Relaxed crystal structures

Ti2Si3 (Pmmn), relaxed in r2SCAN:
{"group": "Pmmn", "origin": 2, "cell": {"a": 3.526, "b": 3.567, "c": 11.468}, "sites": [["Ti", "2a", 0.25, 0.25, 0.9119], ["Ti", "2b", 0.25, 0.75, 0.6732], ["Si", "2a", 0.25, 0.25, 0.136], ["Si", "2b", 0.25, 0.75, 0.2714], ["Si", "2a", 0.25, 0.25, 0.501]]}

Ti2VSi2 (P4/mbm), relaxed in r2SCAN:
{"group": "P4/mbm", "cell": {"a": 6.452, "c": 3.476}, "sites": [["V", "2a", 0, 0, 0], ["Ti", "4h", 0.1721, 0.6721, 0.5], ["Si", "4g", 0.3706, 0.8706, 0]]}
